Relaxed structures: Ta(110) on YTaO4(010) (M′-fergusonite structure)

The metal film is strained to fit the substrate, and the learned potential PET-MAD placed it. DFT then relaxed the substrate's upper half and the film's two nearest planes, with the rest of the film rigid.

The substrate's slab alone (32 O, 8 Ta and 8 Y atoms), relaxed in r2SCAN+rVV10:
48
Lattice="-5.2912 0 0 1.1431 -10.1411 0 0 0 29.9031" pbc="T T F"
O -1.434 -8.698 5.5
O 0.503 -6.514 5.5
O -2.006 -3.627 5.5
O -0.068 -1.444 5.5
Y -3.397 -5.071 6.436
Y -3.968 0 6.436
Ta -0.465 -7.606 6.614
Ta -1.037 -2.535 6.614
O 0.927 -8.823 7.355
O -1.857 -6.388 7.354
O 0.355 -3.753 7.355
O -2.429 -1.318 7.354
O -1.702 -8.773 8.156
O -4.52 -6.439 8.155
O -2.273 -3.702 8.156
O -5.092 -1.368 8.155
Ta -3.111 -7.606 8.85
Ta -3.683 -2.535 8.85
Y -0.751 -5.071 9.198
Y -1.323 0 9.198
O -3.773 -8.864 10.042
O -2.449 -6.348 10.042
O -4.345 -3.793 10.042
O -3.02 -1.277 10.042
O -1.147 -8.867 10.966
O 0.215 -6.344 10.966
O -1.718 -3.797 10.966
O -0.357 -1.274 10.966
Y -3.397 -5.071 11.794
Y -3.969 0 11.794
Ta -0.466 -7.606 12.148
Ta -1.037 -2.535 12.148
O 0.946 -8.773 12.835
O -1.878 -6.439 12.835
O 0.375 -3.703 12.835
O -2.449 -1.368 12.835
O -1.717 -8.821 13.648
O -4.506 -6.391 13.648
O -2.288 -3.75 13.648
O -5.078 -1.321 13.648
Ta -3.112 -7.606 14.384
Ta -3.683 -2.536 14.384
Y -0.752 -5.071 14.562
Y -1.323 0 14.562
O -4.08 -8.7 15.496
O -2.143 -6.513 15.496
O -4.652 -3.629 15.496
O -2.715 -1.442 15.496

The strained film alone (28 Ta atoms), relaxed in r2SCAN+rVV10:
28
Lattice="-5.2912 0 0 1.1431 -10.1411 0 0 0 29.9031" pbc="T T F"
Ta -2.915 -9.579 17.822
Ta -0.054 -8.13 17.822
Ta -2.485 -6.681 17.822
Ta 0.375 -5.232 17.822
Ta -2.056 -3.784 17.822
Ta -4.487 -2.335 17.822
Ta -1.627 -0.886 17.822
Ta -1.486 -8.857 20.07
Ta -3.917 -7.408 20.07
Ta -1.057 -5.96 20.07
Ta -3.488 -4.511 20.07
Ta -0.627 -3.062 20.07
Ta -3.058 -1.613 20.07
Ta -0.198 -0.165 20.07
Ta -2.916 -9.584 22.393
Ta -0.056 -8.136 22.393
Ta -2.487 -6.687 22.393
Ta 0.374 -5.238 22.393
Ta -2.057 -3.789 22.393
Ta -4.488 -2.341 22.393
Ta -1.628 -0.892 22.393
Ta -1.486 -8.86 24.724
Ta -3.917 -7.411 24.724
Ta -1.056 -5.963 24.724
Ta -3.487 -4.514 24.724
Ta -0.627 -3.065 24.724
Ta -3.058 -1.616 24.724
Ta -0.198 -0.168 24.724
